Relaxed crystal structures

Ni3Pb2S2 (R-3m), relaxed in r2SCAN+rVV10:
{"group": "R-3m", "cell": {"a": 5.59, "c": 13.505}, "sites": [["Ni", "9d", 0.5, 0, 0.5], ["Pb", "3a", 0, 0, 0], ["Pb", "3b", 0, 0, 0.5], ["S", "6c", 0, 0, 0.2737]]}

KNi3PbS2 (R-3m), relaxed in r2SCAN+rVV10:
{"group": "R-3m", "cell": {"a": 5.233, "c": 18.253}, "sites": [["Ni", "9d", 0.5, 0, 0.5], ["K", "3a", 0, 0, 0], ["Pb", "3b", 0, 0, 0.5], ["S", "6c", 0, 0, 0.2535]]}

NaNi3BiS2 (R-3m), relaxed in r2SCAN+rVV10:
{"group": "R-3m", "cell": {"a": 5.287, "c": 15.217}, "sites": [["Ni", "9d", 0.5, 0, 0.5], ["Na", "3a", 0, 0, 0], ["Bi", "3b", 0, 0, 0.5], ["S", "6c", 0, 0, 0.2683]]}

NaNi3TlS2 (R-3m), relaxed in r2SCAN+rVV10:
{"group": "R-3m", "cell": {"a": 5.215, "c": 15.634}, "sites": [["Ni", "9d", 0.5, 0, 0.5], ["Na", "3a", 0, 0, 0], ["Tl", "3b", 0, 0, 0.5], ["S", "6c", 0, 0, 0.266]]}

KNi3TlS2 (R-3m), relaxed in r2SCAN+rVV10:
{"group": "R-3m", "cell": {"a": 5.223, "c": 18.126}, "sites": [["Ni", "9d", 0.5, 0, 0.5], ["K", "3a", 0, 0, 0], ["Tl", "3b", 0, 0, 0.5], ["S", "6c", 0, 0, 0.2526]]}

NaNi3GeS2 (R-3m), relaxed in r2SCAN+rVV10:
{"group": "R-3m", "cell": {"a": 4.896, "c": 16.71}, "sites": [["Ni", "9d", 0.5, 0, 0.5], ["Na", "3a", 0, 0, 0], ["Ge", "3b", 0, 0, 0.5], ["S", "6c", 0, 0, 0.2663]]}

Ni3TlGeS2 (R-3m), relaxed in r2SCAN+rVV10:
{"group": "R-3m", "cell": {"a": 5.283, "c": 13.359}, "sites": [["Ni", "9d", 0.5, 0, 0.5], ["Tl", "3a", 0, 0, 0], ["Ge", "3b", 0, 0, 0.5], ["S", "6c", 0, 0, 0.2815]]}

Ni3TlPbS2 (R-3m), relaxed in r2SCAN+rVV10:
{"group": "R-3m", "cell": {"a": 5.555, "c": 13.396}, "sites": [["Ni", "9d", 0.5, 0, 0.5], ["Tl", "3a", 0, 0, 0], ["Pb", "3b", 0, 0, 0.5], ["S", "6c", 0, 0, 0.2745]]}

Ni3TlSnS2 (R-3m), relaxed in r2SCAN:
{"group": "R-3m", "cell": {"a": 5.517, "c": 13.458}, "sites": [["Ni", "9d", 0.5, 0, 0.5], ["Sn", "3a", 0, 0, 0], ["Tl", "3b", 0, 0, 0.5], ["S", "6c", 0, 0, 0.2749]]}
